Relaxed structures: P63/mcm Ti5Si3(0001) on P63/mmc BN(0001)

1 cell of Ti5Si3(0001) on 9 of BN(0001), with [2-1-10] along [11-20]; the film is strained by +0.9% and +0.9% in the plane and −0.2% along its normal. The learned potential PET-MAD placed the film on the substrate, for up to three pairs of terminations. DFT then relaxed up to 6 Å on each side of the interface, with the rest of the substrate held and the rest of the film rigid, and the same atoms of each slab alone.

The interface (54 B, 54 N, 15 Si and 25 Ti atoms), relaxed in r2SCAN+rVV10:
148
Lattice="7.5069 0 0 -3.7534 6.5011 0 0 0 43.2" pbc="T T F"
N 1.268 0.723 6.582
N 3.77 0.723 6.582
N 6.272 0.723 6.582
B 0.017 1.445 6.582
B 2.519 1.445 6.582
B 5.021 1.445 6.582
N 0.016 2.89 6.582
N 2.519 2.89 6.582
N 5.021 2.89 6.582
B -1.234 3.612 6.582
B 1.268 3.612 6.582
B 3.77 3.612 6.582
N -1.235 5.057 6.582
N 1.268 5.057 6.582
N 3.77 5.057 6.582
B -2.486 5.779 6.582
B 0.017 5.779 6.582
B 2.519 5.779 6.582
B 1.242 0.713 9.905
B 3.744 0.713 9.905
B 6.246 0.713 9.905
N -0.01 1.436 9.905
N 2.493 1.436 9.905
N 4.995 1.436 9.905
B -0.01 2.88 9.905
B 2.493 2.88 9.905
B 4.995 2.88 9.905
N -1.261 3.603 9.905
N 1.241 3.603 9.905
N 3.744 3.603 9.905
B -1.261 5.047 9.905
B 1.242 5.047 9.905
B 3.744 5.047 9.905
N -2.512 5.77 9.905
N -0.01 5.77 9.905
N 2.492 5.77 9.905
N 1.251 0.722 13.274
N 3.753 0.722 13.274
N 6.256 0.722 13.274
B 0 1.445 13.274
B 2.502 1.445 13.274
B 5.005 1.445 13.274
N 0 2.889 13.274
N 2.502 2.889 13.274
N 5.005 2.889 13.274
B -1.251 3.612 13.274
B 1.251 3.612 13.274
B 3.753 3.612 13.274
N -1.251 5.056 13.274
N 1.251 5.056 13.274
N 3.753 5.056 13.274
B -2.502 5.779 13.274
B 0 5.779 13.274
B 2.502 5.779 13.274
B 1.251 0.722 16.509
B 3.753 0.722 16.509
B 6.256 0.722 16.509
N 0 1.445 16.509
N 2.502 1.445 16.509
N 5.005 1.445 16.509
B 0 2.889 16.509
B 2.502 2.889 16.509
B 5.005 2.889 16.509
N -1.251 3.612 16.509
N 1.251 3.612 16.509
N 3.753 3.612 16.509
B -1.251 5.056 16.509
B 1.251 5.056 16.509
B 3.753 5.056 16.509
N -2.502 5.779 16.509
N 0 5.779 16.509
N 2.502 5.779 16.509
N 1.245 0.728 19.777
N 3.748 0.728 19.777
N 6.251 0.728 19.777
B 2.497 1.45 19.776
B 4.999 1.45 19.776
B -0.006 1.451 19.774
N -0.005 2.896 19.785
N 2.497 2.894 19.777
N 4.999 2.895 19.777
B -1.257 3.616 19.778
B 1.247 3.617 19.778
B 3.748 3.617 19.776
N -1.256 5.061 19.785
N 1.245 5.062 19.785
N 3.748 5.062 19.777
B -2.508 5.784 19.774
B -0.006 5.785 19.779
B 2.497 5.784 19.774
B 1.253 0.74 22.996
B 3.74 0.742 23.045
B 6.234 0.743 22.995
N -0.011 1.441 23.014
N 2.497 1.463 22.982
N 4.985 1.457 22.981
B 2.5 2.899 23.045
B 4.987 2.894 23.044
N 3.746 3.616 22.982
B 3.741 5.054 22.994
N -2.528 5.799 23.017
N 2.506 5.799 23.017
B -0.012 2.886 23.116
N -1.26 3.626 23.123
N 1.237 3.625 23.123
B -1.276 5.077 23.12
B 1.255 5.076 23.119
N -0.011 5.787 23.125
Ti 7.495 0.012 25.186
Ti -0.012 4.342 25.197
Si -0.838 2.161 26.44
Si 2.289 4.721 26.442
Si -1.491 6.148 26.441
Ti 4.697 0.524 26.728
Ti 1.831 2.174 26.726
Ti 4.693 3.83 26.728
Ti 7.494 0.011 27.796
Ti -0.013 4.344 27.79
Ti 2.797 0.541 29.073
Si 0.793 2.178 29.132
Ti 5.628 2.178 29.072
Ti 2.796 3.812 29.073
Si -2.293 4.729 29.131
Si 1.46 6.127 29.132
Ti 7.494 0.01 30.374
Ti -0.013 4.344 30.369
Ti 4.678 0.565 31.644
Si -0.816 2.178 31.644
Ti 1.874 2.172 31.644
Ti 4.671 3.797 31.646
Si 2.266 4.731 31.646
Si -1.487 6.126 31.644
Ti 7.494 0.009 32.923
Ti -0.013 4.345 32.923
Ti 2.812 0.564 34.145
Ti 5.604 2.177 34.148
Ti 2.81 3.791 34.146
Si 0.782 2.178 34.182
Si -2.286 4.742 34.186
Si 1.469 6.114 34.183
Ti 7.493 0.012 35.607
Ti -0.012 4.345 35.607
Ti 4.659 0.593 36.555
Ti 1.91 2.181 36.554
Ti 4.661 3.769 36.559
Si -0.851 2.179 36.655
Si 2.286 4.701 36.653
Si -1.469 6.159 36.652

The strained slab of P63/mcm Ti5Si3(0001) alone (15 Si and 25 Ti atoms), relaxed in r2SCAN+rVV10:
40
Lattice="7.5069 0 0 -3.7534 6.5011 0 0 0 25.6" pbc="T T F"
Ti 7.483 0.013 7.118
Ti -0.024 4.349 7.118
Si -0.848 2.181 8.245
Si 2.266 4.718 8.247
Si -1.488 6.145 8.248
Ti 4.7 0.5 8.533
Ti 1.789 2.181 8.535
Ti 4.7 3.862 8.534
Ti 7.484 0.015 9.594
Ti -0.023 4.349 9.595
Ti 2.788 0.548 10.883
Ti 5.618 2.182 10.883
Ti 2.788 3.816 10.884
Si 0.787 2.182 10.953
Si -2.304 4.731 10.951
Si 1.449 6.134 10.951
Ti 7.484 0.015 12.173
Ti -0.022 4.35 12.172
Ti 4.668 0.57 13.454
Si -0.826 2.183 13.454
Ti 1.865 2.178 13.454
Ti 4.662 3.802 13.456
Si 2.256 4.736 13.456
Si -1.496 6.131 13.454
Ti 7.485 0.015 14.733
Ti -0.023 4.35 14.733
Ti 2.802 0.569 15.955
Si 0.772 2.183 15.993
Ti 5.595 2.182 15.958
Ti 2.801 3.796 15.956
Si -2.295 4.747 15.996
Si 1.459 6.119 15.993
Ti 7.484 0.017 17.417
Ti -0.021 4.35 17.417
Ti 4.65 0.599 18.365
Ti 1.901 2.186 18.364
Ti 4.652 3.774 18.369
Si -0.86 2.184 18.465
Si 2.276 4.706 18.463
Si -1.478 6.164 18.462

The interface (54 B, 54 N, 15 Si and 25 Ti atoms), relaxed in r2SCAN+rVV10:
148
Lattice="7.5069 0 0 -3.7534 6.5011 0 0 0 44.8" pbc="T T F"
N 1.268 0.723 6.746
N 3.77 0.723 6.746
N 6.272 0.723 6.746
B 0.017 1.445 6.747
B 2.519 1.445 6.747
B 5.021 1.445 6.747
N 0.016 2.89 6.746
N 2.519 2.89 6.746
N 5.021 2.89 6.746
B -1.234 3.612 6.747
B 1.268 3.612 6.747
B 3.77 3.612 6.747
N -1.235 5.057 6.746
N 1.268 5.057 6.746
N 3.77 5.057 6.746
B -2.486 5.779 6.747
B 0.017 5.779 6.747
B 2.519 5.779 6.747
B 1.242 0.713 10.07
B 3.744 0.713 10.07
B 6.246 0.713 10.07
N -0.01 1.436 10.07
N 2.493 1.436 10.07
N 4.995 1.436 10.07
B -0.01 2.88 10.07
B 2.493 2.88 10.07
B 4.995 2.88 10.07
N -1.261 3.603 10.07
N 1.241 3.603 10.07
N 3.744 3.603 10.07
B -1.261 5.047 10.07
B 1.242 5.047 10.07
B 3.744 5.047 10.07
N -2.512 5.77 10.07
N -0.01 5.77 10.07
N 2.492 5.77 10.07
N 1.251 0.722 13.438
N 3.753 0.722 13.438
N 6.256 0.722 13.438
B 0 1.445 13.438
B 2.502 1.445 13.438
B 5.005 1.445 13.438
N 0 2.889 13.438
N 2.502 2.889 13.438
N 5.005 2.889 13.438
B -1.251 3.612 13.438
B 1.251 3.612 13.438
B 3.753 3.612 13.438
N -1.251 5.056 13.438
N 1.251 5.056 13.438
N 3.753 5.056 13.438
B -2.502 5.779 13.438
B 0 5.779 13.438
B 2.502 5.779 13.438
B 1.251 0.722 16.674
B 3.753 0.722 16.674
B 6.256 0.722 16.674
N 0 1.445 16.674
N 2.502 1.445 16.674
N 5.005 1.445 16.674
B 0 2.889 16.674
B 2.502 2.889 16.674
B 5.005 2.889 16.674
N -1.251 3.612 16.674
N 1.251 3.612 16.674
N 3.753 3.612 16.674
B -1.251 5.056 16.674
B 1.251 5.056 16.674
B 3.753 5.056 16.674
N -2.502 5.779 16.674
N 0 5.779 16.674
N 2.502 5.779 16.674
N 1.252 0.731 19.923
N 3.754 0.731 19.925
N 6.256 0.731 19.926
B 0 1.453 19.921
B 2.503 1.453 19.921
B 5.005 1.453 19.923
N 0 2.897 19.923
N 2.502 2.898 19.922
N 5.005 2.897 19.916
B -1.252 3.62 19.919
B 1.251 3.62 19.921
B 3.754 3.62 19.919
N -1.251 5.065 19.916
N 1.251 5.065 19.926
N 3.753 5.065 19.916
B -2.502 5.787 19.919
B 0 5.787 19.923
B 2.503 5.787 19.923
B 1.249 0.716 23.244
B -0.02 2.914 23.245
B 2.517 2.914 23.245
B 5.004 2.905 23.194
N -1.258 3.631 23.154
N 3.758 3.627 23.154
B -1.256 5.072 23.194
B 3.751 5.068 23.194
N -2.508 5.787 23.153
B 3.759 0.732 23.305
B 6.245 0.732 23.306
N 0.005 1.463 23.308
N 2.492 1.464 23.308
N 5.002 1.46 23.264
N 1.248 3.618 23.307
B 1.248 5.08 23.305
N -0.004 5.793 23.263
N 2.501 5.792 23.264
Ti 1.247 2.178 25.431
Si 2.679 0.388 26.673
Si -1.02 1.833 26.671
Si 2.082 4.314 26.671
Ti 4.041 2.71 26.904
Ti -0.612 4.331 26.904
Ti -3.444 5.994 26.906
Ti 5.001 0.011 27.809
Ti 1.246 2.179 27.999
Si 7.253 0.398 29.291
Si 3.537 1.769 29.289
Ti -1.562 2.723 29.255
Ti 3.122 4.337 29.256
Si 0.454 4.367 29.29
Ti -1.576 5.975 29.256
Ti 5 0.01 30.537
Ti 1.246 2.178 30.535
Si 2.72 0.398 31.814
Si -1.034 1.792 31.815
Ti 4.07 2.726 31.815
Ti -0.643 4.35 31.814
Si 2.051 4.344 31.816
Ti 4.062 5.96 31.817
Ti 5 0.01 33.084
Ti 1.245 2.177 33.088
Si 7.259 0.387 34.33
Si 3.545 1.781 34.328
Si 0.442 4.367 34.328
Ti -1.563 2.722 34.353
Ti 3.122 4.339 34.355
Ti -1.572 5.975 34.354
Ti 1.246 2.18 35.616
Ti 4.997 0.009 35.775
Ti 4.059 2.756 36.707
Ti -0.667 4.331 36.706
Ti -3.416 5.954 36.708
Si 2.703 0.418 36.933
Si -1.012 1.798 36.929
Si 2.043 4.322 36.933
Ti 1.239 2.178 38.08

The strained slab of P63/mcm Ti5Si3(0001) alone (15 Si and 25 Ti atoms), relaxed in r2SCAN+rVV10:
40
Lattice="7.5069 0 0 -3.7534 6.5011 0 0 0 25.6" pbc="T T F"
Ti 1.244 2.181 6.518
Si 2.693 0.377 7.636
Si -1.041 1.827 7.634
Si 2.082 4.336 7.636
Ti 4.031 2.697 7.901
Ti -0.597 4.335 7.901
Ti -3.454 6.01 7.903
Ti 4.999 0.013 8.814
Ti 1.244 2.18 8.973
Ti -1.564 2.721 10.234
Ti 3.117 4.342 10.236
Ti -1.573 5.979 10.236
Si 7.254 0.398 10.289
Si 3.536 1.775 10.287
Si 0.449 4.368 10.288
Ti 4.997 0.012 11.525
Ti 1.244 2.18 11.514
Si 2.719 0.401 12.801
Si -1.036 1.794 12.801
Ti 4.069 2.728 12.801
Si 2.049 4.346 12.803
Ti -0.644 4.352 12.801
Ti 4.06 5.963 12.803
Ti 4.998 0.012 14.071
Ti 1.243 2.179 14.075
Si 7.257 0.389 15.316
Si 3.543 1.783 15.315
Ti -1.564 2.724 15.34
Ti 3.121 4.341 15.341
Si 0.44 4.369 15.315
Ti -1.574 5.977 15.34
Ti 1.245 2.182 16.602
Ti 4.995 0.011 16.761
Ti 4.057 2.758 17.693
Ti -0.669 4.333 17.692
Ti -3.418 5.956 17.694
Si 2.702 0.42 17.919
Si -1.013 1.8 17.915
Si 2.041 4.324 17.919
Ti 1.237 2.18 19.066

The interface (54 B, 54 N, 15 Si and 25 Ti atoms), relaxed in r2SCAN+rVV10:
148
Lattice="7.5069 0 0 -3.7534 6.5011 0 0 0 44.8" pbc="T T F"
N 1.268 0.723 6.69
N 3.77 0.723 6.69
N 6.272 0.723 6.69
B 0.017 1.445 6.691
B 2.519 1.445 6.691
B 5.021 1.445 6.691
N 0.016 2.89 6.69
N 2.519 2.89 6.69
N 5.021 2.89 6.69
B -1.234 3.612 6.691
B 1.268 3.612 6.691
B 3.77 3.612 6.691
N -1.235 5.057 6.69
N 1.268 5.057 6.69
N 3.77 5.057 6.69
B -2.486 5.779 6.691
B 0.017 5.779 6.691
B 2.519 5.779 6.691
B 1.242 0.713 10.014
B 3.744 0.713 10.014
B 6.246 0.713 10.014
N -0.01 1.436 10.014
N 2.493 1.436 10.014
N 4.995 1.436 10.014
B -0.01 2.88 10.014
B 2.493 2.88 10.014
B 4.995 2.88 10.014
N -1.261 3.603 10.014
N 1.241 3.603 10.014
N 3.744 3.603 10.014
B -1.261 5.047 10.014
B 1.242 5.047 10.014
B 3.744 5.047 10.014
N -2.512 5.77 10.014
N -0.01 5.77 10.014
N 2.492 5.77 10.014
N 1.251 0.722 13.382
N 3.753 0.722 13.382
N 6.256 0.722 13.382
B 0 1.445 13.382
B 2.502 1.445 13.382
B 5.005 1.445 13.382
N 0 2.889 13.382
N 2.502 2.889 13.382
N 5.005 2.889 13.382
B -1.251 3.612 13.382
B 1.251 3.612 13.382
B 3.753 3.612 13.382
N -1.251 5.056 13.382
N 1.251 5.056 13.382
N 3.753 5.056 13.382
B -2.502 5.779 13.382
B 0 5.779 13.382
B 2.502 5.779 13.382
B 1.251 0.722 16.618
B 3.753 0.722 16.618
B 6.256 0.722 16.618
N 0 1.445 16.618
N 2.502 1.445 16.618
N 5.005 1.445 16.618
B 0 2.889 16.618
B 2.502 2.889 16.618
B 5.005 2.889 16.618
N -1.251 3.612 16.618
N 1.251 3.612 16.618
N 3.753 3.612 16.618
B -1.251 5.056 16.618
B 1.251 5.056 16.618
B 3.753 5.056 16.618
N -2.502 5.779 16.618
N 0 5.779 16.618
N 2.502 5.779 16.618
N 1.234 0.722 19.927
N 3.736 0.722 19.927
N 6.239 0.722 19.927
B -0.017 1.444 19.927
B 2.485 1.444 19.926
B 4.987 1.444 19.927
N -0.017 2.889 19.926
N 2.485 2.889 19.927
N 4.987 2.889 19.925
B -1.268 3.611 19.925
B 1.234 3.612 19.927
B 3.736 3.611 19.927
N -1.268 5.056 19.927
N 1.234 5.056 19.926
N 3.736 5.056 19.926
B -2.519 5.778 19.927
B -0.017 5.779 19.927
B 2.485 5.779 19.926
B 1.222 0.739 23.239
B 3.729 0.738 23.245
B 6.227 0.741 23.22
N -0.028 1.461 23.205
N 4.977 1.462 23.216
B -0.026 2.906 23.227
B 2.475 2.91 23.239
B 4.977 2.905 23.225
N -1.278 3.629 23.235
N 1.224 3.628 23.219
N 3.726 3.628 23.203
B -1.277 5.074 23.213
B 1.224 5.071 23.23
B 3.727 5.071 23.222
N -2.529 5.796 23.211
N -0.026 5.795 23.209
N 2.477 5.796 23.246
N 2.476 1.462 23.29
Si 0.065 2.485 26.71
Si 3.819 3.987 26.697
Si 0.642 6.487 26.708
Ti 2.47 1.649 26.842
Ti -1.283 4.818 26.852
Ti 3.337 6.485 26.85
Ti 5.259 2.155 27.789
Ti 1.512 4.32 27.789
Si 2.997 2.565 29.23
Si -0.755 3.909 29.233
Ti 4.332 4.876 29.247
Ti -0.382 6.488 29.25
Si 2.284 6.489 29.233
Ti 0.578 1.6 29.251
Ti 5.261 2.155 30.491
Ti 1.51 4.32 30.491
Ti 2.44 1.607 31.777
Si 0.034 2.541 31.777
Si 3.789 3.936 31.776
Ti -1.307 4.876 31.775
Si 0.706 6.489 31.775
Ti 3.396 6.484 31.776
Ti 1.509 4.321 33.05
Ti 5.262 2.155 33.05
Ti 0.571 1.613 34.321
Si 2.981 2.537 34.28
Si -0.772 3.939 34.278
Ti 4.326 4.862 34.319
Ti -0.364 6.488 34.321
Si 2.322 6.488 34.277
Ti 5.264 2.154 35.619
Ti 1.509 4.323 35.62
Ti 2.446 1.605 36.69
Ti -1.31 4.877 36.689
Ti 3.395 6.492 36.688
Si 0.03 2.551 36.928
Si 3.784 3.932 36.929
Si 0.715 6.49 36.934
Ti 5.259 2.163 38.092
Ti 1.506 4.319 38.092

The strained slab of P63/mcm Ti5Si3(0001) alone (15 Si and 25 Ti atoms), relaxed in r2SCAN+rVV10:
40
Lattice="7.5069 0 0 -3.7534 6.5011 0 0 0 25.6" pbc="T T F"
Si 4.403 0.014 7.061
Si 0.078 2.511 7.061
Si 3.832 4.02 7.062
Ti 7.098 0.015 7.23
Ti 2.483 1.683 7.229
Ti -1.269 4.846 7.23
Ti 5.272 2.182 8.16
Ti 1.52 4.348 8.16
Ti 3.385 0.014 9.614
Si 6.051 0.014 9.609
Ti 0.588 1.63 9.615
Si 3.007 2.59 9.607
Si -0.746 3.938 9.608
Ti 4.341 4.901 9.615
Ti 5.273 2.182 10.862
Ti 1.52 4.347 10.863
Si 4.47 0.015 12.145
Ti 7.16 0.009 12.146
Ti 2.45 1.634 12.148
Si 0.045 2.567 12.147
Si 3.799 3.963 12.146
Ti -1.297 4.903 12.146
Ti 5.273 2.182 13.421
Ti 1.52 4.348 13.42
Si 6.086 0.014 14.648
Si -0.761 3.966 14.648
Ti 3.401 0.013 14.691
Ti 0.582 1.64 14.691
Si 2.992 2.564 14.65
Ti 4.337 4.889 14.69
Ti 5.275 2.18 15.99
Ti 1.52 4.35 15.99
Ti 7.159 0.017 17.059
Ti 2.457 1.632 17.06
Ti -1.299 4.903 17.06
Si 4.479 0.016 17.304
Si 0.041 2.578 17.298
Si 3.795 3.958 17.299
Ti 5.27 2.189 18.462
Ti 1.517 4.346 18.463
